Relaxed structures: P42/mnm MgF2(100) on C2/m In2Ge2O7(111)

3 cells of MgF2(100) on 1 of In2Ge2O7(111), with [01-1] along [1-10]; the film is strained by +4.7% and −0.6% in the plane and −2.2% along its normal. The learned potential PET-MAD placed the film on the substrate, for up to three pairs of terminations. DFT then relaxed up to 6 Å on each side of the interface, with the rest of the substrate held and the rest of the film rigid, and the same atoms of each slab alone.

The interface (48 F, 12 Ge, 12 In, 24 Mg and 42 O atoms), relaxed in r2SCAN+rVV10:
138
Lattice="5.5312 0 0 -0.8448 7.8308 0 0 0 50.4" pbc="T T F"
O 1.357 6.524 6.736
O 2.346 2.324 7.124
O 4.726 3.969 7.143
In 1.237 0.605 7.415
Ge 0.289 5.273 7.535
O 4.816 1.124 7.644
Ge 3.871 2.559 7.943
O 4.803 6.564 8.133
In 2.838 6.531 8.457
O 1.559 4.795 8.64
O 2.494 0.267 9.097
O 3.678 2.885 9.699
In 1.955 3.972 10.505
O 3.184 5.804 10.486
Ge 1.94 0.561 10.714
O 0.98 2.022 10.733
O 0.099 7.083 11.153
O 0.101 4.364 11.511
Ge 4.571 5.769 11.556
In 4.673 2.414 11.731
O 3.296 0.667 11.795
O 3.124 3.837 12.287
O 4.146 6.249 13.189
O 4.819 1.588 13.68
In 2.596 7.672 13.744
Ge 2.62 4.266 13.911
O 1.602 5.695 13.987
O 1.61 2.944 14.379
O 1.619 0.193 14.771
Ge 0.601 1.623 14.848
In -0.22 6.047 15.015
O 3.933 4.3 15.079
O 3.761 7.47 15.57
O 0.097 2.052 16.472
In 4.079 3.475 17.027
O -0.075 5.222 16.963
Ge 4.103 0.068 17.194
O 3.084 1.498 17.271
O 2.248 6.578 17.663
O 2.256 3.827 18.055
Ge 1.238 5.257 18.131
In 1.262 1.85 18.298
O 5.415 0.103 18.362
O -0.287 3.273 18.853
O 0.734 5.686 19.755
O 1.487 0.87 20.223
In 4.719 7.05 20.332
Ge 4.825 3.599 20.524
O 3.78 5.008 20.582
O 4.043 2.051 20.776
Ge 2.822 0.986 21.33
O 0.877 3.483 21.311
O 2.882 7.307 21.4
In 1.903 5.366 21.523
O 0.26 6.664 22.33
O 2.296 1.477 22.942
O 4.502 3.756 23.045
In 0.718 2.795 23.353
O 1.963 4.622 23.535
O 5.183 0.823 23.669
Ge -0.19 7.194 23.925
Ge 3.527 4.42 24.303
In 3.405 1.121 24.688
O 4.382 5.934 24.835
O 0.916 7.748 25.199
O 3.494 3.058 25.44
F 0.876 2.565 25.706
F 2.272 5.263 26.078
F 4.517 0.234 26.266
Mg 0.763 0.861 26.826
Mg 2.256 3.527 26.932
Mg 3.766 6.16 26.904
F 2.349 1.659 27.672
F -0.125 6.894 27.734
F 3.872 4.375 27.828
F 5.126 1.743 28.252
F 1.069 4.292 28.279
F 2.63 6.918 28.311
Mg 3.515 0.901 29.126
Mg 5.033 3.522 29.169
Mg 1.055 6.125 29.152
F 1.903 0.123 30.02
F 3.452 2.696 30.018
F -0.487 5.322 30.07
F 4.683 0.102 30.509
F 0.697 2.717 30.533
F 2.268 5.317 30.515
Mg 0.713 0.91 31.412
Mg 2.275 3.52 31.412
Mg 3.837 6.13 31.412
F 2.281 1.712 32.299
F 3.843 4.322 32.299
F -0.126 6.933 32.299
F 5.049 1.711 32.77
F 1.08 4.321 32.77
F 2.642 6.931 32.77
Mg 3.478 0.909 33.654
Mg 5.04 3.52 33.654
Mg 1.071 6.13 33.654
F 1.907 0.108 34.538
F 3.469 2.719 34.538
F -0.5 5.329 34.538
F 4.675 0.108 35.01
F 0.706 2.718 35.01
F 2.268 5.329 35.01
Mg 0.713 0.91 35.897
Mg 2.275 3.52 35.897
Mg 3.837 6.13 35.897
F 2.281 1.712 36.783
F 3.843 4.322 36.783
F -0.126 6.933 36.783
F 5.049 1.711 37.255
F 1.08 4.321 37.255
F 2.642 6.931 37.255
Mg 3.478 0.909 38.139
Mg 5.04 3.52 38.139
Mg 1.071 6.13 38.139
F 1.912 0.1 39.039
F 3.474 2.71 39.039
F -0.495 5.321 39.039
F 4.672 0.103 39.505
F 0.703 2.714 39.505
F 2.265 5.324 39.505
Mg 0.712 0.912 40.398
Mg 2.274 3.522 40.398
Mg 3.836 6.132 40.398
F 2.293 1.713 41.288
F 3.855 4.323 41.288
F -0.114 6.933 41.288
F 5.117 1.669 41.829
F 1.148 4.279 41.829
F 2.71 6.889 41.829
Mg 3.421 0.94 42.682
Mg 4.983 3.55 42.682
Mg 1.014 6.16 42.682
F 3.713 2.543 43.67
F -0.256 5.153 43.67
F 1.306 7.763 43.67

The strained slab of P42/mnm MgF2(100) alone (48 F and 24 Mg atoms), relaxed in r2SCAN+rVV10:
72
Lattice="5.5312 0 0 -0.8448 7.8308 0 0 0 32" pbc="T T F"
F 0.935 2.548 7.127
F 2.497 5.159 7.127
F 4.059 7.769 7.127
Mg 0.653 0.939 8.097
Mg 2.215 3.55 8.097
Mg 3.777 6.16 8.097
F 2.35 1.664 8.948
F 3.913 4.275 8.948
F -0.057 6.885 8.948
F 5.059 1.709 9.493
F 1.09 4.32 9.494
F 2.652 6.93 9.494
Mg 3.476 0.907 10.373
Mg 5.038 3.517 10.373
Mg 1.069 6.128 10.373
F 1.905 0.099 11.268
F 3.467 2.71 11.268
F -0.502 5.32 11.269
F 4.674 0.098 11.739
F 0.705 2.709 11.739
F 2.267 5.319 11.739
Mg 0.71 0.908 12.637
Mg 2.272 3.518 12.637
Mg 3.834 6.128 12.637
F 2.278 1.71 13.524
F 3.84 4.32 13.524
F -0.129 6.93 13.524
F 5.046 1.709 13.995
F 1.077 4.319 13.995
F 2.639 6.929 13.995
Mg 3.475 0.907 14.879
Mg 5.037 3.517 14.879
Mg 1.068 6.128 14.879
F 1.904 0.106 15.763
F 3.466 2.716 15.763
F -0.503 5.327 15.763
F 4.672 0.106 16.235
F 0.703 2.716 16.235
F 2.265 5.326 16.235
Mg 0.71 0.908 17.122
Mg 2.272 3.518 17.122
Mg 3.834 6.128 17.122
F 2.278 1.71 18.008
F 3.84 4.32 18.008
F -0.129 6.93 18.008
F 5.046 1.709 18.48
F 1.077 4.319 18.48
F 2.639 6.929 18.48
Mg 3.475 0.907 19.363
Mg 5.037 3.517 19.363
Mg 1.068 6.128 19.363
F 1.909 0.098 20.264
F 3.471 2.708 20.264
F -0.498 5.319 20.264
F 4.669 0.101 20.73
F 0.7 2.711 20.73
F 2.262 5.322 20.73
Mg 0.709 0.909 21.623
Mg 2.271 3.52 21.623
Mg 3.833 6.13 21.623
F 2.29 1.71 22.513
F 3.852 4.321 22.513
F -0.117 6.931 22.513
F 5.114 1.667 23.053
F 1.145 4.277 23.053
F 2.707 6.887 23.053
Mg 3.418 0.937 23.907
Mg 4.98 3.548 23.907
Mg 1.011 6.158 23.907
F 3.71 2.541 24.894
F -0.259 5.151 24.894
F 1.303 7.761 24.894
